Relaxed structures from a DFT study of one Li atom on free-standing monolayer 1H-WSe2 with one W vacancy

They can include metastable forms and reference structures, such as a clean host or a free molecule. Learned potentials proposed many of the starting structures, and made any amorphous part.

A slab (LiSe54W26, net moment 1 μB), relaxed in r2SCAN+rVV10:
81
Lattice="14.8463 8.5715 0 -14.8463 8.5715 0 0 0 17" pbc="T T F"
Se -0.002 2.09 5.941
Se -1.666 4.825 6.037
Se 1.66 4.866 6.013
Se -11.588 10.438 6.045
Se -4.939 4.739 6.071
Se 4.941 4.76 6.056
Se 8.245 4.762 6.1
Se -13.146 7.589 6.102
Se -9.833 7.58 6.051
Se -6.581 7.607 6.069
Se -3.3 7.646 6.072
Se 6.599 7.614 6.089
Se 9.889 7.603 6.126
Se -0.007 7.67 6.064
Se 3.302 7.654 6.066
Se 11.584 10.421 6.123
Se -8.252 10.468 6.064
Se -4.956 10.485 6.088
Se -1.654 10.507 6.102
Se 1.637 10.507 6.098
Se 4.962 10.476 6.082
Se 8.263 10.456 6.09
Se 3.311 13.321 6.097
Se 6.619 13.311 6.078
Se -3.294 13.353 6.169
Se -0.014 13.384 6.179
Se 13.329 7.708 6.386
W 1.59 2.95 7.632
W 4.922 2.843 7.706
W -1.627 2.942 7.712
W -9.865 5.7 7.746
W -6.58 5.702 7.739
W -3.307 5.737 7.73
W 3.302 5.741 7.72
W 6.573 5.701 7.748
W -0.002 5.755 7.707
W -11.514 8.472 7.694
W -8.23 8.562 7.734
W -4.953 8.572 7.744
W 1.65 8.588 7.743
W 4.949 8.575 7.748
W 9.857 5.718 7.802
W 11.513 8.5 7.827
W -1.654 8.591 7.751
W 8.232 8.566 7.774
W -6.62 11.418 7.752
W -3.318 11.399 7.781
W -0.011 11.43 7.792
W 3.32 11.414 7.759
W 6.616 11.415 7.753
W 9.908 11.415 7.753
W 1.701 14.262 7.81
W -1.67 14.286 7.878
Se -0.012 1.899 9.235
Se 3.207 1.872 9.3
Se -3.249 1.916 9.4
Se 4.911 4.733 9.392
Se 8.191 4.739 9.432
Se -8.219 4.752 9.413
Se -4.933 4.757 9.407
Se -1.646 4.816 9.388
Se 1.639 4.787 9.367
Se -9.868 7.606 9.407
Se -6.593 7.605 9.406
Se -3.304 7.624 9.41
Se 0.002 7.628 9.402
Se 3.295 7.622 9.405
Se 6.571 7.602 9.423
Se -8.293 10.467 9.397
Se -4.988 10.45 9.428
Se -1.661 10.461 9.447
Se 1.665 10.466 9.429
Se 4.968 10.466 9.424
Se 8.26 10.476 9.43
Se 3.366 13.299 9.436
Se 1.689 16.16 9.391
Se 9.834 7.608 9.482
Se -3.383 13.27 9.467
Se 0.046 13.314 9.481
Se 13.124 7.603 9.6
Li -1.767 14.279 11.059

A slab (LiSe54W26, net moment 1 μB), relaxed in r2SCAN+rVV10:
81
Lattice="14.8463 8.5715 0 -14.8463 8.5715 0 0 0 17" pbc="T T F"
Se -9.811 7.571 6.242
Se 3.364 13.251 6.243
Se 1.818 16.071 6.179
Se 3.228 1.883 6.322
Se -4.917 4.711 6.331
Se 4.932 4.738 6.299
Se 1.635 4.776 6.335
Se -6.567 7.582 6.284
Se -3.288 7.602 6.304
Se -0.008 7.606 6.315
Se 3.294 7.611 6.295
Se 6.602 7.586 6.304
Se 4.979 10.436 6.284
Se 8.289 10.442 6.331
Se -8.265 10.46 6.287
Se -4.962 10.455 6.296
Se -1.657 10.472 6.3
Se 1.636 10.468 6.287
Se -6.607 13.315 6.317
Se -3.334 13.309 6.339
Se 6.646 13.285 6.282
Se -0.037 13.373 6.324
Se -1.643 4.723 6.378
Se 9.918 7.601 6.379
Se 11.605 10.421 6.446
Se 0.01 1.773 6.628
Se -1.544 16.22 6.639
W -11.472 8.483 7.892
W -8.219 8.543 7.942
W 3.321 11.385 7.941
W 1.742 14.231 7.894
W 4.985 14.244 7.925
W 1.611 2.926 8.04
W -6.58 5.685 7.965
W -3.306 5.726 7.997
W 0.002 5.731 8.017
W 3.308 5.721 7.974
W 6.577 5.683 7.974
W 4.95 8.548 7.961
W 8.217 8.54 7.998
W -4.947 8.551 7.961
W -1.652 8.575 7.974
W 1.648 8.574 7.963
W -9.921 11.401 7.96
W -6.62 11.397 7.964
W -3.319 11.387 7.977
W -0.007 11.43 7.961
W 6.615 11.395 7.965
W 9.907 11.402 8.036
W -4.979 14.244 8.02
W -1.744 14.252 8.047
W -1.666 2.897 8.135
W 11.487 8.534 8.138
Se 1.69 16.146 9.455
Se 4.932 4.725 9.639
Se -9.851 7.57 9.595
Se -6.591 7.595 9.625
Se -3.304 7.638 9.648
Se 3.298 7.629 9.633
Se 6.561 7.582 9.648
Se -11.577 10.395 9.598
Se -8.27 10.44 9.621
Se -4.977 10.44 9.635
Se 4.955 10.45 9.625
Se -1.645 10.477 9.64
Se 1.653 10.48 9.621
Se 3.346 13.286 9.595
Se 6.608 13.306 9.62
Se 0.038 13.365 9.602
Se -4.955 4.764 9.665
Se 1.678 4.834 9.685
Se -1.674 4.858 9.71
Se 9.784 7.561 9.713
Se 0.004 7.652 9.651
Se 8.224 10.449 9.666
Se -3.365 13.241 9.689
Se -6.644 13.282 9.652
Se 11.521 10.472 9.761
Se 0.002 2.189 9.893
Se -1.913 16.015 9.899
Li 14.825 8.562 10.821

A slab (LiSe54W26, net moment 1 μB), relaxed in r2SCAN+rVV10:
81
Lattice="14.8463 8.5715 0 -14.8463 8.5715 0 0 0 17" pbc="T T F"
Se -0.001 2.083 6.176
Se -1.671 4.829 6.243
Se 1.669 4.829 6.243
Se -4.946 4.722 6.288
Se 4.943 4.722 6.288
Se -9.877 7.568 6.338
Se -6.592 7.586 6.298
Se -3.302 7.633 6.286
Se 3.3 7.633 6.286
Se 6.59 7.586 6.297
Se 9.874 7.568 6.338
Se -0.001 7.653 6.284
Se -11.583 10.393 6.324
Se -8.259 10.441 6.301
Se 8.257 10.441 6.301
Se 11.581 10.393 6.324
Se -4.959 10.463 6.306
Se -1.641 10.497 6.333
Se 1.639 10.497 6.333
Se 4.957 10.463 6.306
Se -6.602 13.302 6.318
Se 6.599 13.302 6.318
Se -3.287 13.328 6.381
Se 3.285 13.328 6.381
Se -0.001 13.378 6.448
Se -1.556 16.235 6.635
Se 1.554 16.235 6.635
W -1.631 2.934 7.893
W 1.629 2.934 7.893
W -3.309 5.722 7.943
W -0.001 5.734 7.925
W 3.307 5.722 7.943
W -6.58 5.679 7.966
W 6.578 5.679 7.966
W -11.49 8.472 8.045
W -8.221 8.543 7.978
W 8.219 8.543 7.977
W 11.488 8.472 8.044
W -4.951 8.552 7.963
W -1.653 8.569 7.967
W 1.651 8.569 7.967
W 4.949 8.552 7.963
W -9.916 11.389 7.962
W -6.619 11.393 7.976
W -3.325 11.385 7.999
W -0.001 11.417 8.037
W 3.323 11.385 8
W 6.617 11.393 7.976
W 9.913 11.389 7.962
W -4.983 14.248 8.02
W 4.981 14.248 8.02
W -1.693 14.219 8.139
W 1.691 14.218 8.139
Se -0.001 1.928 9.452
Se -3.233 1.888 9.6
Se 3.231 1.888 9.6
Se -4.926 4.729 9.622
Se 4.924 4.729 9.622
Se -1.65 4.794 9.596
Se 1.647 4.794 9.596
Se -6.573 7.581 9.636
Se -3.301 7.605 9.626
Se -0.001 7.608 9.621
Se 3.299 7.605 9.627
Se 6.571 7.581 9.636
Se -8.271 10.448 9.641
Se -4.982 10.431 9.65
Se 8.269 10.448 9.641
Se -9.804 7.576 9.689
Se 9.802 7.576 9.688
Se -1.668 10.437 9.667
Se 1.666 10.436 9.667
Se 4.98 10.43 9.65
Se -3.389 13.232 9.713
Se 3.387 13.232 9.714
Se -6.648 13.288 9.653
Se 6.646 13.288 9.654
Se -0.001 13.278 9.764
Se -1.915 16.018 9.896
Se 1.913 16.018 9.896
Li -0.001 17.097 10.824

A slab (LiSe54W26, net moment 1 μB), relaxed in r2SCAN+rVV10:
81
Lattice="14.8463 8.5715 0 -14.8463 8.5715 0 0 0 17" pbc="T T F"
Li 0.021 0.014 6.181
Se -0.003 2.213 7.103
Se 1.911 16.036 7.108
Se 3.325 1.92 7.24
Se 4.953 4.785 7.336
Se -1.681 4.856 7.313
Se 1.673 4.879 7.289
Se -9.786 7.581 7.29
Se -0.006 7.673 7.349
Se -8.227 10.469 7.336
Se 3.364 13.261 7.315
Se 6.641 13.302 7.349
Se -4.935 4.746 7.361
Se 8.236 4.755 7.381
Se -6.564 7.602 7.353
Se 6.588 7.615 7.376
Se 9.848 7.59 7.405
Se -3.301 7.65 7.367
Se 3.302 7.658 7.353
Se 11.573 10.416 7.399
Se -4.958 10.47 7.376
Se -1.654 10.502 7.38
Se 1.642 10.497 7.362
Se 4.974 10.46 7.367
Se 8.267 10.46 7.38
Se -3.349 13.305 7.405
Se -0.039 13.387 7.401
Se 13.149 7.591 7.54
W 1.665 2.917 8.863
W -11.488 8.555 8.865
W -4.927 2.85 9.039
W -1.614 2.946 8.955
W 4.937 2.851 8.966
W -6.579 5.703 9.026
W -3.31 5.741 9.025
W 3.304 5.746 9.004
W 6.578 5.706 9.036
W -0.004 5.751 8.982
W -8.219 8.56 9.004
W -4.952 8.568 9.04
W -1.65 8.594 9.037
W 1.65 8.595 9.026
W 4.944 8.571 9.04
W -6.617 11.416 9.036
W 3.317 11.406 9.026
W 6.618 11.417 9.037
W 0.004 11.451 9.04
W 1.744 14.272 8.959
W 4.978 14.264 8.984
W 9.859 5.692 9.075
W 11.47 8.505 9.106
W 8.216 8.563 9.059
W -3.323 11.405 9.059
W -1.747 14.253 9.106
Se -0.012 1.789 10.363
Se 1.545 16.236 10.37
Se 3.239 1.871 10.555
Se 1.64 4.742 10.622
Se -9.919 7.622 10.623
Se -3.23 1.904 10.676
Se 4.915 4.732 10.67
Se 8.198 4.734 10.719
Se -8.24 4.764 10.685
Se -4.933 4.758 10.701
Se -1.638 4.794 10.664
Se -6.603 7.606 10.697
Se -3.296 7.631 10.705
Se 0.005 7.625 10.685
Se 3.285 7.622 10.697
Se 6.565 7.602 10.717
Se -8.291 10.463 10.67
Se -4.981 10.456 10.717
Se -1.638 10.488 10.714
Se 1.654 10.491 10.702
Se 4.961 10.474 10.706
Se 8.264 10.48 10.713
Se 3.334 13.327 10.665
Se 0.033 13.394 10.678
Se 13.026 7.521 10.819
Se 9.81 7.592 10.757
Se -3.367 13.272 10.758

A slab (LiSe54W26, net moment 1 μB), relaxed in r2SCAN+rVV10:
81
Lattice="14.8463 8.5715 0 -14.8463 8.5715 0 0 0 17" pbc="T T F"
Li -1.599 2.96 5.947
Se 0.019 1.974 7.408
Se 1.669 4.822 7.523
Se -1.665 4.864 7.541
Se 11.506 10.444 7.529
Se -4.957 4.777 7.559
Se 4.941 4.751 7.574
Se -9.848 7.587 7.612
Se -6.591 7.62 7.595
Se 6.579 7.606 7.581
Se 9.837 7.578 7.573
Se 13.156 7.602 7.625
Se -3.303 7.664 7.578
Se 0.006 7.678 7.573
Se 3.297 7.65 7.582
Se -11.564 10.427 7.602
Se -8.26 10.464 7.597
Se -4.964 10.478 7.6
Se -1.638 10.519 7.608
Se 1.641 10.522 7.612
Se 4.953 10.477 7.598
Se 8.231 10.467 7.577
Se -6.622 13.313 7.593
Se -3.327 13.314 7.601
Se 3.325 13.328 7.635
Se 6.606 13.326 7.602
Se 0.015 13.429 7.705
Se -13.187 7.629 7.758
W -1.643 2.872 9.13
W -4.945 2.865 9.215
W 1.602 2.922 9.178
W -3.317 5.744 9.226
W 0.022 5.746 9.203
W 3.3 5.73 9.23
W 11.5 8.539 9.204
W 8.223 8.559 9.247
W 4.93 2.854 9.25
W -9.862 5.695 9.295
W -6.581 5.707 9.254
W 6.576 5.705 9.252
W -11.484 8.506 9.285
W -8.225 8.566 9.274
W -4.947 8.574 9.262
W -1.649 8.594 9.253
W 1.65 8.599 9.256
W 4.95 8.568 9.256
W -6.62 11.418 9.266
W -3.318 11.416 9.272
W 3.319 11.412 9.283
W 6.611 11.419 9.262
W -0.001 11.458 9.298
W -4.979 14.263 9.262
W -1.755 14.308 9.314
W 1.758 14.289 9.37
Se 0.01 1.748 10.624
Se -3.252 1.893 10.832
Se -1.636 4.747 10.837
Se 3.23 1.897 10.878
Se -8.203 4.742 10.94
Se -4.922 4.75 10.904
Se 1.639 4.777 10.879
Se 4.922 4.757 10.915
Se 8.215 4.753 10.928
Se -6.576 7.606 10.933
Se -3.289 7.62 10.918
Se 0.001 7.621 10.905
Se 3.293 7.62 10.915
Se 6.589 7.606 10.923
Se 9.876 7.613 10.911
Se 13.134 7.587 10.917
Se -8.275 10.478 10.933
Se -4.97 10.466 10.936
Se -1.656 10.483 10.942
Se 1.651 10.483 10.947
Se 4.975 10.455 10.937
Se 8.278 10.47 10.908
Se -9.838 7.6 10.966
Se -3.367 13.296 10.956
Se 3.383 13.272 10.988
Se -0.013 13.387 10.959
Se -13.042 7.529 11.053

A slab (LiSe54W26, net moment 1 μB), relaxed in r2SCAN+rVV10:
81
Lattice="14.8463 8.5715 0 -14.8463 8.5715 0 0 0 17" pbc="T T F"
Li -0.001 17.092 6.177
Se -1.918 16.017 7.101
Se 1.918 16.016 7.099
Se -0.001 13.279 7.235
Se -9.803 7.576 7.311
Se 9.801 7.576 7.311
Se -4.982 10.43 7.35
Se -1.668 10.437 7.332
Se 1.666 10.437 7.332
Se 4.98 10.43 7.349
Se -3.39 13.232 7.286
Se 3.388 13.231 7.285
Se -6.648 13.288 7.346
Se 6.647 13.288 7.346
Se -3.233 1.888 7.399
Se 3.231 1.888 7.399
Se -4.926 4.729 7.377
Se 4.924 4.729 7.377
Se -1.65 4.793 7.403
Se 1.648 4.793 7.403
Se -6.573 7.581 7.364
Se -3.301 7.605 7.373
Se -0.001 7.608 7.378
Se 3.299 7.605 7.373
Se 6.571 7.581 7.364
Se -8.271 10.448 7.358
Se 8.269 10.448 7.359
Se -0.001 1.925 7.549
W -1.694 14.22 8.86
W 1.692 14.22 8.858
W -6.58 5.679 9.034
W 6.578 5.68 9.034
W -11.489 8.473 8.954
W -8.221 8.544 9.022
W 8.219 8.544 9.023
W 11.487 8.473 8.955
W -4.951 8.552 9.037
W -1.653 8.569 9.032
W 1.651 8.57 9.032
W 4.949 8.552 9.036
W -9.916 11.39 9.038
W -6.619 11.393 9.023
W -3.325 11.385 9
W -0.001 11.417 8.962
W 3.323 11.385 9
W 6.617 11.393 9.023
W 9.914 11.39 9.038
W -4.983 14.248 8.98
W 4.981 14.248 8.979
W -1.631 2.934 9.106
W 1.629 2.934 9.106
W -3.309 5.722 9.056
W -0.001 5.734 9.073
W 3.307 5.722 9.056
Se -1.557 16.235 10.364
Se 1.552 16.237 10.36
Se -3.287 13.328 10.619
Se 3.284 13.328 10.618
Se -0.001 13.379 10.55
Se -4.945 4.722 10.711
Se 4.943 4.722 10.711
Se -9.877 7.568 10.661
Se -6.592 7.586 10.702
Se -3.302 7.633 10.714
Se 3.3 7.633 10.714
Se 6.589 7.587 10.702
Se 9.874 7.568 10.662
Se -0.001 7.652 10.715
Se -11.583 10.393 10.675
Se -8.259 10.441 10.698
Se 8.257 10.441 10.698
Se 11.581 10.393 10.676
Se -4.958 10.463 10.693
Se -1.641 10.497 10.666
Se 1.639 10.497 10.666
Se 4.956 10.464 10.693
Se -6.602 13.302 10.682
Se 6.599 13.302 10.682
Se -0.001 2.082 10.823
Se -1.67 4.828 10.756
Se 1.668 4.828 10.756

A slab (LiSe54W26, net moment 1 μB), relaxed in r2SCAN+rVV10:
81
Lattice="14.8463 8.5715 0 -14.8463 8.5715 0 0 0 17" pbc="T T F"
Se -3.293 1.9 6.843
Se -0.007 1.994 6.84
Se -8.216 4.743 6.832
Se 8.218 4.748 6.833
Se -4.936 4.761 6.831
Se -1.66 4.814 6.83
Se 1.652 4.825 6.82
Se 4.928 4.751 6.829
Se -13.073 7.546 6.833
Se -9.823 7.586 6.819
Se -6.578 7.611 6.83
Se -3.296 7.642 6.828
Se 3.294 7.637 6.832
Se 6.58 7.603 6.829
Se 9.847 7.601 6.831
Se 13.115 7.579 6.84
Se -0.004 7.651 6.833
Se -8.268 10.471 6.832
Se -4.968 10.471 6.831
Se -1.651 10.498 6.829
Se 1.643 10.495 6.832
Se 4.966 10.461 6.831
Se 8.254 10.465 6.832
Se -3.353 13.299 6.82
Se 3.365 13.283 6.818
Se -11.597 10.443 6.868
Se 0.003 13.393 6.869
W -4.946 2.855 8.501
W -1.666 2.92 8.5
W 1.594 2.949 8.499
W 4.927 2.851 8.5
W -9.859 5.691 8.5
W -6.578 5.707 8.5
W -3.306 5.748 8.5
W 3.3 5.736 8.5
W 6.572 5.702 8.5
W 0.001 5.752 8.5
W -11.457 8.488 8.5
Li -14.83 8.561 8.498
W -8.219 8.564 8.5
W -4.945 8.574 8.5
W -1.653 8.599 8.5
W 1.648 8.595 8.5
W 4.948 8.566 8.501
W 8.216 8.56 8.501
W 11.485 8.553 8.5
W -6.621 11.417 8.5
W -3.318 11.416 8.5
W -0.006 11.45 8.5
W 3.319 11.406 8.5
W 6.614 11.413 8.501
W 1.767 14.248 8.5
W -4.981 14.265 8.5
W -1.758 14.287 8.5
Se -11.598 10.443 10.131
Se 0.003 13.393 10.131
Se -3.292 1.9 10.158
Se -0.007 1.992 10.158
Se -8.216 4.743 10.168
Se 8.218 4.748 10.167
Se -4.936 4.762 10.17
Se -1.66 4.814 10.17
Se 1.652 4.824 10.179
Se 4.928 4.751 10.171
Se -13.072 7.546 10.167
Se -9.823 7.586 10.181
Se -6.578 7.611 10.169
Se -3.296 7.643 10.172
Se 3.293 7.637 10.169
Se 6.58 7.603 10.173
Se 9.848 7.601 10.17
Se 13.116 7.579 10.16
Se -0.004 7.651 10.167
Se -8.268 10.471 10.168
Se -4.968 10.471 10.168
Se -1.651 10.498 10.17
Se 1.643 10.495 10.168
Se 4.966 10.461 10.17
Se 8.254 10.465 10.17
Se -3.353 13.298 10.18
Se 3.365 13.283 10.182
